Relaxed structures from a DFT study of N on C's site at the 30° Shockley partial in C (Fd-3m)

They can include metastable forms and reference structures, such as a clean host or a free molecule. Learned potentials proposed many of the starting structures, and made any amorphous part.

The defect in the dipole's cell (C575N, charge +1), relaxed in r2SCAN:
576
Lattice="13.4648 -12.3769 0.6472 12.7765 12.3769 -0.4994 0 0 10.0687" pbc="T T T"
C 7.856 5.919 -0.176
C 10.813 3.852 -0.057
C 16.62 4.382 -0.078
C 12.256 5.909 -0.053
C 16.61 5.913 -0.086
C 9.328 6.431 -0.109
C 18.055 6.429 -0.129
C 9.34 7.984 -0.091
C 9.402 1.783 -0.024
C 13.778 1.799 0.012
C 10.849 2.31 -0.017
C 15.214 2.321 -0.012
C 15.181 3.86 -0.044
C 12.267 4.368 -0.045
C 13.71 6.422 -0.049
C 13.718 7.961 -0.034
C 10.816 8.487 -0.041
C 15.169 8.47 -0.044
C 10.855 10.031 0.009
C 15.192 10.01 -0.007
C 12.328 10.546 0.033
C 8.116 -0.292 0.133
C 12.399 -0.262 0.085
C 9.509 0.238 0.076
C 8.142 -1.854 0.206
C 18.381 -4.36 0.308
C 6.736 -3.942 0.311
C 6.735 -2.455 0.303
C 5.281 -4.43 0.375
C 19.855 -3.829 0.378
C 19.854 -2.252 0.36
C 3.85 -1.86 0.468
C 21.374 -1.77 0.605
C 3.884 -0.282 0.56
C 2.502 0.25 0.624
C 2.627 1.815 0.743
C 25.877 -0.263 0.764
C 24.458 0.267 0.8
C 4.129 2.317 0.805
C 21.505 -0.215 0.87
C 4.161 3.863 0.864
C 21.671 2.393 0.997
C 21.684 3.914 1.006
C 5.644 4.359 0.978
C 7.121 6.446 1.045
C 20.239 1.894 1.101
C 8.607 3.843 1.139
C 18.787 4.405 1.107
C 18.785 5.931 1.109
C 6.025 -0.436 1.201
C 7.182 1.745 1.155
C 8.639 2.295 1.187
C 17.382 2.344 1.198
C 13.003 3.854 1.224
C 17.35 3.879 1.17
C 10.07 4.366 1.179
C 14.449 4.37 1.214
C 10.062 5.914 1.168
C 14.437 5.908 1.205
C 11.526 6.425 1.2
C 15.884 6.422 1.185
C 11.537 7.969 1.218
C 15.889 7.954 1.194
C 13 8.48 1.235
C 14.579 -0.257 1.332
C 18.892 -0.209 1.312
C 11.659 0.252 1.333
C 16.011 0.266 1.304
C 11.594 1.795 1.266
C 15.951 1.809 1.251
C 13.037 2.313 1.258
C 13.034 10.023 1.278
C 14.491 10.537 1.28
C 11.749 -10.542 1.385
C 13.206 -10.027 1.387
C 13.239 -8.484 1.43
C 14.703 -7.974 1.447
C 13.236 -3.859 1.441
C 13.202 -2.318 1.407
C 10.289 -1.815 1.418
C 14.645 -1.8 1.399
C 10.228 -0.272 1.36
C 7.346 0.203 1.351
C 10.353 -7.958 1.47
C 10.354 -6.426 1.48
C 14.713 -6.43 1.465
C 11.802 -5.912 1.46
C 16.178 -5.919 1.497
C 11.789 -4.375 1.451
C 16.169 -4.37 1.486
C 8.887 -3.882 1.495
C 17.632 -3.849 1.526
C 8.861 -2.344 1.464
C 17.601 -2.3 1.478
C 6.008 -1.909 1.55
C 19.057 -1.752 1.51
C 20.211 0.432 1.467
C 19.118 -6.451 1.62
C 7.457 -5.935 1.559
C 7.451 -4.415 1.556
C 20.596 -4.364 1.687
C 4.557 -3.917 1.657
C 4.572 -2.393 1.672
C 22.078 -3.868 1.8
C 4.736 0.213 1.794
C 22.11 -2.321 1.86
C 23.612 -1.82 1.922
C 1.782 -0.271 1.864
C 0.363 0.259 1.901
C 23.738 -0.255 2.04
C 22.358 0.278 2.104
C 4.864 1.765 2.059
C 22.392 1.855 2.196
C 6.385 2.247 2.304
C 6.385 3.824 2.287
C 20.964 4.42 2.291
C 7.856 5.92 2.341
N 19.506 2.456 2.364
C 19.505 3.943 2.354
C 7.858 4.355 2.357
C 16.622 4.382 2.44
C 16.611 5.915 2.43
C 9.327 6.432 2.408
C 18.057 6.431 2.388
C 9.34 7.985 2.427
C 18.129 0.285 2.532
C 9.394 1.782 2.496
C 13.779 1.8 2.528
C 18.082 1.846 2.46
C 10.846 2.308 2.501
C 15.215 2.32 2.505
C 10.811 3.851 2.461
C 15.182 3.86 2.472
C 12.266 4.367 2.473
C 12.256 5.909 2.464
C 13.711 6.422 2.468
C 13.72 7.963 2.482
C 10.814 8.488 2.478
C 15.174 8.473 2.473
C 10.851 10.032 2.528
C 15.204 10.015 2.508
C 13.911 -10.551 2.631
C 12.406 -0.261 2.6
C 16.729 -0.239 2.589
C 9.469 0.24 2.607
C 13.839 0.257 2.581
C 12.324 10.546 2.554
C 11.05 -10.013 2.671
C 15.385 -10.036 2.656
C 11.072 -8.474 2.708
C 15.423 -8.492 2.706
C 12.522 -7.965 2.699
C 12.529 -6.425 2.714
C 13.984 -5.914 2.718
C 9.617 -4.387 2.742
C 13.972 -4.372 2.71
C 11.058 -3.865 2.71
C 15.427 -3.857 2.722
C 11.026 -2.325 2.677
C 15.391 -2.314 2.682
C 8.119 -1.835 2.727
C 12.462 -1.805 2.654
C 16.839 -1.787 2.689
C 8.024 -0.301 2.661
C 16.899 -7.988 2.755
C 8.181 -6.436 2.794
C 16.911 -6.436 2.774
C 9.629 -5.919 2.752
C 18.383 -5.924 2.841
C 18.382 -4.361 2.825
C 6.717 -3.899 2.833
C 6.701 -2.353 2.824
C 5.277 -4.42 2.892
C 19.858 -3.833 2.894
C 19.862 -2.265 2.875
C 3.885 -1.859 2.982
C 21.395 -1.779 3.11
C 3.988 -0.302 3.065
C 2.549 0.245 3.124
C 20.267 0.43 3.171
C 25.866 -0.263 3.292
C 21.583 -0.221 3.32
C 24.446 0.267 3.329
C 2.639 1.81 3.254
C 4.134 2.309 3.317
C 4.164 3.861 3.378
C 20.259 1.898 3.54
C 21.677 2.4 3.484
C 21.688 3.918 3.522
C 5.645 4.357 3.494
C 18.786 4.407 3.64
C 18.785 5.931 3.627
C 7.121 6.446 3.563
C 7.16 1.738 3.682
C 8.632 2.289 3.707
C 17.379 2.345 3.728
C 8.603 3.84 3.657
C 13.003 3.854 3.741
C 17.349 3.88 3.693
C 10.069 4.364 3.696
C 14.449 4.37 3.731
C 10.061 5.913 3.685
C 14.437 5.908 3.721
C 11.526 6.424 3.716
C 15.883 6.421 3.702
C 11.538 7.968 3.734
C 15.887 7.952 3.713
C 18.969 -0.207 3.765
C 11.663 0.252 3.842
C 16.004 0.265 3.832
C 11.596 1.795 3.781
C 15.948 1.809 3.768
C 13.038 2.313 3.774
C 13.001 8.479 3.751
C 13.036 10.022 3.792
C 14.494 10.537 3.793
C 11.745 -10.542 3.906
C 13.204 -10.027 3.907
C 13.238 -8.484 3.948
C 13.201 -2.318 3.925
C 10.29 -1.815 3.929
C 14.643 -1.8 3.918
C 10.235 -0.27 3.868
C 14.575 -0.257 3.857
C 7.27 0.201 3.936
C 10.354 -7.956 3.986
C 14.702 -7.973 3.964
C 10.355 -6.425 3.997
C 14.713 -6.429 3.983
C 11.803 -5.912 3.978
C 16.178 -5.917 4.014
C 11.789 -4.374 3.969
C 16.17 -4.368 4.003
C 8.888 -3.882 4.007
C 13.236 -3.859 3.959
C 17.636 -3.846 4.042
C 8.863 -2.345 3.975
C 17.608 -2.294 3.993
C 19.08 -1.744 4.018
C 19.118 -6.452 4.136
C 7.457 -5.936 4.069
C 7.451 -4.416 4.062
C 20.595 -4.363 4.206
C 4.553 -3.92 4.179
C 4.562 -2.4 4.208
C 5.983 -1.906 4.16
C 22.075 -3.866 4.32
C 22.106 -2.314 4.382
C 23.6 -1.815 4.445
C 1.793 -0.272 4.37
C 4.657 0.219 4.378
C 0.373 0.258 4.407
C 5.969 -0.433 4.525
C 23.69 -0.251 4.575
C 22.25 0.296 4.635
C 4.842 1.775 4.588
C 22.349 1.853 4.717
C 6.378 2.259 4.824
C 6.381 3.827 4.805
C 20.963 4.418 4.809
C 19.531 2.355 4.875
C 19.524 3.896 4.868
C 7.857 4.356 4.875
C 7.856 5.919 4.858
C 16.61 5.913 4.947
C 9.328 6.431 4.925
C 18.055 6.43 4.905
C 9.34 7.984 4.943
C 18.213 0.295 5.04
C 9.402 1.783 5.011
C 13.777 1.8 5.045
C 18.118 1.829 4.974
C 10.849 2.31 5.017
C 15.213 2.321 5.022
C 10.813 3.852 4.978
C 15.181 3.86 4.989
C 12.267 4.368 4.99
C 16.62 4.383 4.959
C 12.256 5.909 4.981
C 13.71 6.422 4.985
C 13.718 7.961 5
C 10.816 8.487 4.993
C 15.169 8.47 4.991
C 10.854 10.031 5.043
C 15.192 10.01 5.027
C 13.915 -10.551 5.145
C 12.399 -0.262 5.119
C 16.769 -0.245 5.093
C 9.509 0.238 5.11
C 13.833 0.256 5.099
C 12.328 10.546 5.067
C 11.033 -10.019 5.189
C 15.388 -10.037 5.17
C 11.065 -8.478 5.226
C 15.425 -8.493 5.221
C 12.519 -7.967 5.217
C 12.528 -6.427 5.232
C 13.983 -5.914 5.236
C 13.972 -4.372 5.227
C 11.056 -3.864 5.227
C 15.428 -3.856 5.239
C 11.024 -2.324 5.195
C 15.393 -2.313 5.198
C 8.142 -1.853 5.24
C 12.46 -1.805 5.172
C 16.845 -1.787 5.203
C 8.116 -0.292 5.168
C 16.9 -7.99 5.271
C 8.182 -6.435 5.312
C 16.912 -6.437 5.291
C 9.628 -5.917 5.269
C 9.616 -4.385 5.259
C 18.381 -4.36 5.342
C 6.736 -3.942 5.346
C 6.735 -2.455 5.337
C 18.383 -5.925 5.358
C 5.28 -4.43 5.407
C 19.854 -3.83 5.413
C 19.855 -2.253 5.396
C 3.85 -1.86 5.502
C 21.376 -1.771 5.64
C 3.883 -0.282 5.595
C 2.502 0.25 5.659
C 25.876 -0.263 5.798
C 24.457 0.266 5.834
C 2.627 1.815 5.777
C 4.129 2.317 5.839
C 21.503 -0.22 5.905
C 4.161 3.863 5.899
C 21.667 2.389 6.027
C 21.683 3.912 6.043
C 5.644 4.359 6.012
C 20.233 1.902 6.147
C 18.787 4.412 6.145
C 18.783 5.931 6.14
C 7.121 6.446 6.079
C 6.025 -0.437 6.236
C 7.182 1.745 6.189
C 8.639 2.295 6.221
C 17.376 2.341 6.237
C 8.607 3.843 6.173
C 17.352 3.878 6.205
C 10.07 4.366 6.213
C 14.449 4.37 6.249
C 10.062 5.914 6.203
C 14.438 5.908 6.239
C 11.526 6.425 6.234
C 15.885 6.422 6.219
C 15.889 7.954 6.229
C 18.893 -0.209 6.349
C 16.01 0.267 6.34
C 11.594 1.795 6.301
C 15.95 1.81 6.282
C 13.038 2.313 6.292
C 13.003 3.854 6.258
C 11.537 7.969 6.252
C 13 8.48 6.269
C 13.034 10.023 6.312
C 14.491 10.537 6.314
C 11.746 -10.542 6.418
C 13.204 -10.027 6.42
C 13.202 -2.318 6.442
C 14.645 -1.8 6.433
C 10.228 -0.271 6.395
C 14.579 -0.257 6.366
C 7.346 0.203 6.386
C 11.659 0.252 6.367
C 13.239 -8.485 6.464
C 10.351 -7.958 6.505
C 14.702 -7.974 6.481
C 10.355 -6.426 6.515
C 14.713 -6.43 6.499
C 11.802 -5.912 6.495
C 16.177 -5.919 6.531
C 11.789 -4.374 6.485
C 16.169 -4.371 6.52
C 8.887 -3.882 6.53
C 13.236 -3.859 6.475
C 8.861 -2.344 6.498
C 17.6 -2.301 6.512
C 10.289 -1.815 6.452
C 19.056 -1.751 6.545
C 20.214 0.43 6.497
C 7.457 -5.935 6.594
C 7.451 -4.416 6.59
C 17.632 -3.849 6.56
C 6.008 -1.909 6.584
C 19.118 -6.451 6.654
C 20.596 -4.364 6.721
C 4.557 -3.917 6.691
C 4.572 -2.394 6.706
C 22.079 -3.869 6.835
C 4.736 0.213 6.829
C 22.111 -2.323 6.894
C 1.781 -0.271 6.899
C 0.362 0.258 6.935
C 23.612 -1.821 6.956
C 23.737 -0.256 7.074
C 22.356 0.276 7.138
C 4.864 1.765 7.094
C 22.389 1.854 7.23
C 6.385 2.247 7.338
C 6.384 3.824 7.321
C 20.96 4.425 7.325
C 19.503 2.45 7.396
C 19.504 3.937 7.388
C 7.858 4.355 7.391
C 7.856 5.92 7.376
C 9.327 6.432 7.443
C 18.057 6.431 7.423
C 9.394 1.782 7.531
C 18.097 1.848 7.494
C 10.846 2.308 7.536
C 15.215 2.32 7.539
C 10.812 3.851 7.495
C 15.183 3.859 7.507
C 12.267 4.367 7.507
C 16.623 4.382 7.475
C 12.256 5.909 7.498
C 16.612 5.914 7.465
C 13.711 6.422 7.502
C 9.34 7.985 7.462
C 13.72 7.963 7.517
C 10.815 8.488 7.512
C 15.174 8.473 7.507
C 15.205 10.015 7.542
C 12.406 -0.261 7.635
C 16.73 -0.243 7.623
C 9.469 0.24 7.641
C 13.839 0.257 7.615
C 18.122 0.286 7.566
C 13.78 1.8 7.562
C 10.852 10.032 7.563
C 12.324 10.546 7.588
C 13.91 -10.551 7.665
C 11.047 -10.014 7.706
C 15.384 -10.036 7.69
C 11.071 -8.475 7.742
C 15.423 -8.492 7.74
C 12.521 -7.966 7.733
C 12.529 -6.426 7.748
C 13.972 -4.372 7.744
C 11.058 -3.864 7.744
C 11.027 -2.325 7.712
C 15.39 -2.315 7.717
C 12.462 -1.805 7.689
C 16.836 -1.789 7.723
C 8.025 -0.301 7.695
C 16.899 -7.989 7.79
C 8.185 -6.436 7.828
C 16.911 -6.436 7.809
C 9.629 -5.917 7.786
C 13.983 -5.914 7.753
C 9.618 -4.386 7.776
C 15.426 -3.857 7.756
C 8.119 -1.835 7.762
C 18.383 -5.925 7.875
C 5.277 -4.42 7.926
C 18.382 -4.361 7.859
C 6.717 -3.899 7.867
C 19.858 -3.833 7.929
C 6.701 -2.354 7.858
C 19.862 -2.265 7.909
C 3.885 -1.86 8.017
C 21.397 -1.781 8.144
C 3.988 -0.302 8.099
C 2.549 0.245 8.158
C 20.27 0.427 8.208
C 25.866 -0.263 8.326
C 2.639 1.81 8.288
C 21.582 -0.226 8.354
C 24.446 0.267 8.362
C 4.134 2.309 8.351
C 4.164 3.861 8.412
C 21.678 2.397 8.524
C 5.645 4.357 8.528
C 20.26 1.899 8.571
C 21.688 3.916 8.553
C 7.121 6.446 8.597
C 7.16 1.738 8.716
C 8.632 2.289 8.741
C 8.603 3.84 8.691
C 17.351 3.878 8.727
C 10.069 4.364 8.731
C 18.787 4.413 8.67
C 10.061 5.912 8.72
C 18.783 5.932 8.665
C 15.884 6.421 8.736
C 15.887 7.952 8.747
C 18.969 -0.208 8.796
C 11.596 1.795 8.816
C 15.949 1.81 8.805
C 13.039 2.313 8.809
C 17.375 2.341 8.757
C 13.004 3.854 8.775
C 14.45 4.37 8.765
C 14.437 5.907 8.756
C 11.526 6.424 8.751
C 11.538 7.968 8.769
C 13.001 8.479 8.785
C 13.036 10.022 8.827
C 14.494 10.537 8.827
C 11.744 -10.542 8.94
C 13.203 -10.027 8.941
C 10.235 -0.27 8.902
C 14.576 -0.257 8.892
C 11.663 0.252 8.876
C 16.004 0.265 8.866
C 13.238 -8.484 8.982
C 10.353 -7.956 9.02
C 14.702 -7.973 8.999
C 10.356 -6.425 9.031
C 14.713 -6.429 9.017
C 11.802 -5.912 9.012
C 16.178 -5.918 9.048
C 11.79 -4.374 9.003
C 16.17 -4.369 9.037
C 8.888 -3.882 9.041
C 13.236 -3.859 8.993
C 8.863 -2.345 9.01
C 13.201 -2.318 8.96
C 17.607 -2.295 9.027
C 10.29 -1.815 8.963
C 14.643 -1.8 8.952
C 7.27 0.201 8.97
C 7.457 -5.936 9.103
C 7.451 -4.416 9.097
C 17.636 -3.846 9.076
C 19.078 -1.744 9.051
C 19.118 -6.452 9.171
C 20.595 -4.362 9.24
C 4.553 -3.921 9.214
C 4.562 -2.401 9.243
C 5.983 -1.906 9.195
C 22.075 -3.866 9.355
C 22.106 -2.314 9.416
C 1.793 -0.272 9.405
C 4.657 0.219 9.412
C 0.373 0.258 9.441
C 23.6 -1.816 9.479
C 5.969 -0.434 9.559
C 23.691 -0.251 9.609
C 4.842 1.775 9.622
C 22.252 0.296 9.667
C 22.354 1.853 9.747
C 6.381 3.827 9.839
C 20.963 4.417 9.84
C 6.378 2.259 9.859
C 19.532 2.353 9.911
C 19.524 3.896 9.899
C 7.857 4.356 9.909
C 18.119 1.828 10.005
C 16.769 -0.246 10.127
C 13.833 0.256 10.133
C 18.214 0.295 10.071
C 13.915 -10.551 10.179
C 11.035 -10.018 10.226
C 15.388 -10.037 10.205
C 11.024 -2.324 10.229
C 15.393 -2.313 10.232
C 12.46 -1.805 10.206
C 16.845 -1.787 10.237
C 11.066 -8.477 10.26
C 15.425 -8.493 10.256
C 12.52 -7.967 10.251
C 16.9 -7.99 10.306
C 8.182 -6.435 10.345
C 12.528 -6.426 10.266
C 16.912 -6.437 10.325
C 9.628 -5.917 10.303
C 13.983 -5.914 10.27
C 9.616 -4.385 10.293
C 13.972 -4.372 10.261
C 11.056 -3.864 10.261
C 15.428 -3.856 10.273
C 18.383 -5.925 10.392
